Relaxed point defects in La2SiTeO4 (Pbcm)

Each is one defect in a periodic cell, named by the atoms that it adds and removes. Nearby atoms may have rearranged, and its site needn't be the most stable one. Unless it was free, the lattice is the bulk crystal's, which may come from another functional.

Si in place of one O atom (La16O31Si9Te8, charge +5, atomic moments summing to 0.6 μB), loosely relaxed in r2SCAN:
64
Lattice="6.4319 -7.3735 0 -6.4319 -7.3735 0 0 0 -11.3857" pbc="T T T"
Si 0.735 -1.79 -11.355
La 2.456 -5.399 -11.327
O 1.808 -10.313 -11.07
O 1.682 -3.068 -10.967
O 4.656 -6.735 -10.929
Si -0.878 -5.092 -10.905
O 0.26 -12.685 -10.176
O -0.394 -9.229 -10.136
O -0.255 -1.605 -10.049
O 0.304 -5.15 -9.801
La 0.699 -10.856 -8.587
Te 2.711 -8.13 -8.631
Te -3.42 -8.042 -8.615
La 5.708 -7.046 -8.557
Te -2.941 -5.239 -8.632
Te -2.622 -11.371 -8.532
La -0.338 -7.198 -8.376
La 0.728 -3.289 -8.396
O 0.298 -12.778 -6.998
O -0.211 -9.191 -7.041
O -0.194 -1.549 -6.956
O 0.339 -5.353 -6.949
O 1.877 -10.551 -6.199
O 4.663 -6.759 -6.141
O 1.75 -3.017 -6.101
O -1.594 -6.863 -5.998
Si 0.84 -9.365 -5.796
Si -0.732 -12.938 -5.723
La -2.404 -9.236 -5.674
Si -0.684 -5.552 -5.666
Si 0.817 -1.753 -5.657
La 4.016 -9.124 -5.623
La 2.533 -5.431 -5.647
La -3.935 -5.477 -5.522
O 1.737 -8.047 -5.401
O -1.703 -11.684 -5.306
O -1.664 -4.289 -5.335
O -4.592 -7.924 -5.227
O -0.167 -9.54 -4.499
O 0.262 -13.135 -4.417
O 0.344 -5.699 -4.37
O -0.237 -1.948 -4.397
La 0.822 -7.866 -3.168
La -0.788 -11.462 -2.921
Te 2.642 -10.636 -2.878
La -0.613 -3.932 -2.915
Te 2.561 -3.194 -2.879
La -5.713 -7.702 -2.815
Te 3.796 -6.939 -2.8
Te -2.37 -6.908 -2.659
O -0.274 -9.653 -1.399
O 0.196 -13.079 -1.331
O -0.275 -1.986 -1.27
O 0.101 -5.44 -0.991
Si -0.644 -6.997 -0.623
O -1.826 -11.7 -0.439
O -4.711 -7.931 -0.404
O 0.989 -7.71 -0.419
La -4.097 -5.322 -0.257
La -2.56 -9.394 -0.122
Si 0.584 -9.333 -0.054
La 3.982 -9.026 -0.149
Si -0.804 -12.9 -0.027
O -1.863 -3.946 -0.007

Si in place of one O atom (La16O31Si9Te8, charge -1, atomic moments summing to 0.5 μB), loosely relaxed in r2SCAN:
64
Lattice="6.4319 -7.3735 0 -6.4319 -7.3735 0 0 0 -11.3857" pbc="T T T"
Si 0.715 -9.322 -11.362
La 2.524 -5.709 -11.308
La -2.6 -9.673 -11.152
O 4.775 -6.883 -10.978
O 1.595 -3.104 -10.964
O 1.788 -10.487 -10.925
O 0.273 -12.766 -10.104
O 0.374 -5.315 -10.073
O -0.31 -1.671 -10.079
O -0.261 -9.241 -10.028
Te 2.617 -7.94 -8.554
La -0.664 -7.088 -8.589
Te -2.557 -4.298 -8.581
Te -2.602 -11.669 -8.504
La 0.774 -10.782 -8.508
Te -3.798 -7.926 -8.542
La 5.741 -7.096 -8.547
La 0.7 -3.377 -8.537
O 0.299 -12.755 -6.994
O -0.272 -9.056 -6.981
O 0.322 -5.385 -6.987
O -0.277 -1.655 -6.985
O 1.717 -10.447 -6.085
O -1.696 -6.769 -6.074
O 4.73 -6.781 -6.093
O 1.709 -3.077 -6.092
Si -0.721 -12.909 -5.705
La -2.47 -9.201 -5.713
Si 0.744 -9.187 -5.68
La 3.943 -9.173 -5.665
La -3.912 -5.5 -5.729
Si -0.711 -5.519 -5.705
Si 0.759 -1.806 -5.708
La 2.483 -5.527 -5.636
O -1.688 -11.653 -5.318
O -4.685 -7.939 -5.315
O 1.73 -7.94 -5.335
O -1.664 -4.241 -5.348
O 0.302 -13.07 -4.423
O -0.284 -9.341 -4.398
O 0.299 -5.674 -4.405
O -0.262 -1.945 -4.417
La -0.712 -11.396 -2.869
Te 2.62 -10.481 -2.877
Te -3.752 -10.407 -2.89
Te 3.795 -6.858 -2.853
Te -2.599 -6.65 -2.888
La -0.617 -3.884 -2.897
La -5.673 -7.651 -2.834
La 0.572 -7.667 -2.682
O 0.292 -13.095 -1.31
O -0.176 -9.718 -1.286
O 0.598 -5.303 -1.33
O -0.283 -1.918 -1.328
O -1.764 -11.825 -0.415
O 1.652 -8.031 -0.39
O -4.761 -7.948 -0.386
O -1.537 -4.052 -0.419
Si -1.584 -7.186 -0.303
Si -0.544 -5.31 -0.087
Si -0.714 -12.998 -0.015
La 3.941 -9.262 -0.014
La -3.96 -5.529 -0.011
Si 0.693 -1.804 -0.002

Si in place of one O atom (La16O31Si9Te8, charge -3, atomic moments summing to 0.5 μB), loosely relaxed in r2SCAN:
64
Lattice="6.4319 -7.3735 0 -6.4319 -7.3735 0 0 0 -11.3857" pbc="T T T"
Si 0.741 -9.192 -11.364
Si -0.743 -5.533 -11.378
La 3.944 -9.321 -11.339
La -4.061 -5.612 -11.247
O -1.746 -6.754 -10.968
O 1.65 -10.482 -10.945
O 1.74 -3.136 -10.938
O -0.163 -8.783 -10.069
O 0.259 -5.353 -10.088
O -0.269 -1.717 -10.118
Si -1.533 -11.612 -9.991
La 5.808 -6.729 -8.776
Te 2.684 -7.726 -8.581
La 0.811 -10.612 -8.512
Te -3.873 -7.826 -8.53
La -0.718 -7.017 -8.529
Te -2.559 -4.163 -8.516
La 0.636 -3.329 -8.514
Te -2.809 -11.407 -7.926
O 0.307 -12.646 -6.945
O -0.296 -8.967 -6.942
O 0.262 -5.364 -6.938
O -0.305 -1.685 -6.946
O 1.723 -10.384 -6.061
O 4.757 -6.775 -6.06
O -1.754 -6.745 -6.067
O 1.64 -3.116 -5.981
Si -0.704 -12.914 -5.676
Si 0.722 -9.157 -5.669
La 3.959 -9.1 -5.708
La -3.949 -5.489 -5.695
Si -0.761 -5.514 -5.666
Si 0.698 -1.844 -5.663
La -2.507 -9.175 -5.599
La 2.471 -5.519 -5.519
O -4.727 -7.989 -5.272
O 1.677 -7.9 -5.29
O -1.725 -4.261 -5.268
O -1.61 -11.669 -5.129
O 0.366 -13.135 -4.429
O -0.283 -9.328 -4.377
O 0.234 -5.692 -4.359
O -0.322 -1.998 -4.374
Te 3.833 -6.979 -3.003
La -0.613 -11.457 -2.877
Te 2.588 -10.549 -2.869
La -5.655 -7.747 -2.849
La 0.715 -7.7 -2.801
Te -2.579 -6.86 -2.85
La -0.74 -4.008 -2.825
Te 2.596 -3.212 -2.84
O 0.442 -13.235 -1.49
O 0.265 -5.726 -1.286
O -0.239 -2.108 -1.303
O -0.3 -9.397 -1.24
O -1.649 -12.077 -0.944
O 1.758 -8.02 -0.484
O -4.691 -8.061 -0.426
O -1.705 -4.289 -0.418
Si -0.665 -13.247 -0.166
La -2.472 -9.16 -0.037
O 4.674 -7.133 -0.045
La 2.624 -5.566 -0.046
Si 0.755 -1.916 0

Si in place of one Te atom (La16O32Si9Te7, charge -2), loosely relaxed in r2SCAN:
64
Lattice="6.4319 -7.3735 0 -6.4319 -7.3735 0 0 0 -11.3857" pbc="T T T"
La -2.507 -9.238 -11.357
La -3.933 -5.553 -11.377
La 3.891 -9.212 -11.212
La 2.505 -5.668 -11.228
O 1.69 -10.478 -11.01
O -1.675 -6.789 -11.003
O 4.768 -6.772 -11.009
O 1.704 -3.07 -10.973
O 0.308 -12.722 -10.113
O -0.319 -9.098 -10.128
O 0.285 -5.331 -10.104
O -0.29 -1.68 -10.089
Te -3.817 -7.878 -8.551
Te -2.564 -11.553 -8.538
La 0.795 -10.688 -8.543
Si 2.616 -7.908 -8.549
La -0.509 -7.11 -8.543
La 5.568 -7.055 -8.546
Te -2.561 -4.248 -8.546
La 0.723 -3.322 -8.544
O 0.306 -12.721 -6.98
O -0.319 -9.096 -6.959
O 0.282 -5.33 -6.986
O -0.29 -1.68 -6.999
O 1.692 -10.48 -6.076
O -1.678 -6.789 -6.087
O 4.768 -6.773 -6.082
O 1.705 -3.073 -6.113
La 3.887 -9.209 -5.877
La 2.505 -5.673 -5.863
Si -0.708 -12.883 -5.696
La -2.507 -9.241 -5.73
Si 0.71 -9.235 -5.68
La -3.933 -5.556 -5.72
Si -0.73 -5.52 -5.695
Si 0.717 -1.838 -5.701
O -1.706 -11.651 -5.31
O -4.748 -7.954 -5.304
O 1.665 -7.979 -5.27
O -1.723 -4.281 -5.316
O 0.303 -13.046 -4.4
O -0.308 -9.391 -4.39
O 0.291 -5.67 -4.41
O -0.299 -2.008 -4.416
La -0.738 -11.371 -2.853
Te 2.592 -10.493 -2.855
La -5.757 -7.675 -2.851
La 0.726 -7.651 -2.854
Te -2.613 -6.792 -2.852
La -0.733 -3.974 -2.853
Te 2.58 -3.062 -2.851
Te 3.826 -6.764 -2.846
O 0.303 -13.045 -1.307
O -0.31 -9.387 -1.313
O 0.293 -5.669 -1.295
O -0.3 -2.006 -1.288
O -1.703 -11.649 -0.397
O -4.75 -7.953 -0.402
O 1.662 -7.977 -0.434
O -1.72 -4.281 -0.391
Si -0.707 -12.882 -0.01
Si 0.709 -9.233 -0.022
Si -0.728 -5.52 -0.009
Si 0.715 -1.837 -0.004

Si in place of one Te atom (La16O32Si9Te7, charge -1, atomic moments summing to 0.4 μB), relaxed in r2SCAN:
64
Lattice="6.4319 -7.3735 0 -6.4319 -7.3735 0 0 0 -11.3857" pbc="T T T"
La 2.502 -5.583 -11.365
La 3.91 -9.186 -11.302
O 1.68 -10.468 -11.007
O -1.692 -6.77 -10.984
O 4.755 -6.78 -11.025
O 1.722 -3.077 -10.99
O 0.297 -12.73 -10.106
O -0.333 -9.083 -10.12
O 0.299 -5.353 -10.103
O -0.272 -1.684 -10.101
La 0.712 -10.724 -8.544
Si 2.691 -8.041 -8.55
Te -3.779 -7.895 -8.546
La -0.577 -7.099 -8.546
La 5.648 -7.1 -8.546
Te 3.784 -4.349 -8.544
Te -2.6 -4.112 -8.547
La 0.725 -3.353 -8.546
O 0.294 -12.73 -6.983
O -0.333 -9.083 -6.97
O 0.3 -5.352 -6.987
O -0.271 -1.683 -6.989
O 1.679 -10.471 -6.08
O -1.693 -6.771 -6.106
O 4.747 -6.779 -6.063
O 1.724 -3.077 -6.098
La 3.908 -9.189 -5.795
Si -0.72 -12.891 -5.696
La -2.508 -9.202 -5.68
Si 0.71 -9.217 -5.693
La 2.502 -5.57 -5.71
La -3.937 -5.511 -5.702
Si -0.728 -5.517 -5.702
Si 0.734 -1.84 -5.692
O -1.707 -11.648 -5.303
O -4.733 -7.953 -5.295
O 1.663 -7.959 -5.275
O -1.715 -4.277 -5.31
O 0.299 -13.046 -4.402
O -0.311 -9.375 -4.4
O 0.285 -5.67 -4.407
O -0.283 -2.005 -4.407
La -0.717 -11.363 -2.851
Te 2.572 -10.516 -2.852
La -5.732 -7.678 -2.852
La 0.701 -7.673 -2.851
Te -2.606 -6.831 -2.852
La -0.734 -3.973 -2.853
Te 2.601 -3.124 -2.853
Te 3.829 -6.82 -2.849
O 0.302 -13.043 -1.302
O -0.314 -9.376 -1.303
O 0.287 -5.67 -1.297
O -0.285 -2.004 -1.298
O -1.706 -11.649 -0.4
O -4.734 -7.954 -0.413
O 1.659 -7.96 -0.436
O -1.713 -4.276 -0.398
Si -0.717 -12.89 -0.008
La -2.508 -9.206 -0.022
Si 0.708 -9.218 -0.012
La -3.937 -5.511 -0.004
Si -0.727 -5.517 -0.004
Si 0.733 -1.84 -0.012

Si in place of one La atom (La15O32Si9Te8, charge +1), loosely relaxed in r2SCAN:
64
Lattice="6.4319 -7.3735 0 -6.4319 -7.3735 0 0 0 -11.3857" pbc="T T T"
O 1.543 -10.479 -10.962
O 4.688 -6.8 -11.048
O 1.834 -2.996 -11.049
O -1.47 -6.766 -10.893
O 0.398 -5.109 -10.236
O 0.247 -12.788 -10.11
O -0.409 -8.948 -10.123
O -0.252 -1.711 -10.112
Si -0.861 -7.393 -9.322
Te -3.586 -7.768 -8.66
La 5.819 -7.173 -8.555
Te 3.712 -4.625 -8.56
Te -2.729 -4.004 -8.553
La 0.449 -10.834 -8.499
Te 2.912 -8.686 -8.545
La 0.732 -3.485 -8.513
O 0.281 -12.79 -6.993
O -0.209 -1.68 -7.011
O -0.306 -9.248 -6.934
O 0.316 -5.191 -6.887
O 4.707 -6.822 -6.092
O 1.856 -2.994 -6.145
O 1.756 -10.517 -6
O -1.794 -6.722 -5.948
Si -0.749 -12.944 -5.704
Si 0.758 -9.266 -5.689
La -2.411 -9.072 -5.733
Si -0.747 -5.513 -5.707
Si 0.814 -1.809 -5.728
La -3.924 -5.471 -5.62
La 2.447 -5.422 -5.608
La 3.983 -9.149 -5.523
O 1.713 -7.975 -5.36
O -1.696 -11.675 -5.31
O -4.688 -7.902 -5.325
O -1.712 -4.244 -5.249
O 0.268 -13.09 -4.402
O -0.257 -9.367 -4.372
O 0.258 -5.708 -4.377
O -0.201 -2.001 -4.431
La -0.708 -11.369 -2.9
La -5.7 -7.681 -2.868
La 0.686 -7.672 -2.894
Te 3.848 -6.898 -2.872
La -0.709 -4.006 -2.902
Te 2.592 -3.183 -2.912
Te 2.557 -10.543 -2.797
Te -2.606 -6.841 -2.746
O 0.282 -5.648 -1.362
O 0.264 -13.043 -1.31
O -0.314 -9.329 -1.311
O -0.26 -2.029 -1.31
O -1.713 -11.634 -0.408
O -4.765 -7.91 -0.447
O -1.762 -4.293 -0.429
O 1.682 -7.931 -0.327
La -2.568 -9.164 -0.228
La 3.972 -9.116 -0.19
La 2.485 -5.407 -0.16
La -4.02 -5.419 -0.055
Si -0.766 -12.913 -0.022
Si 0.689 -9.181 -0.019
Si -0.66 -5.412 -0.03
Si 0.754 -1.825 -0.015
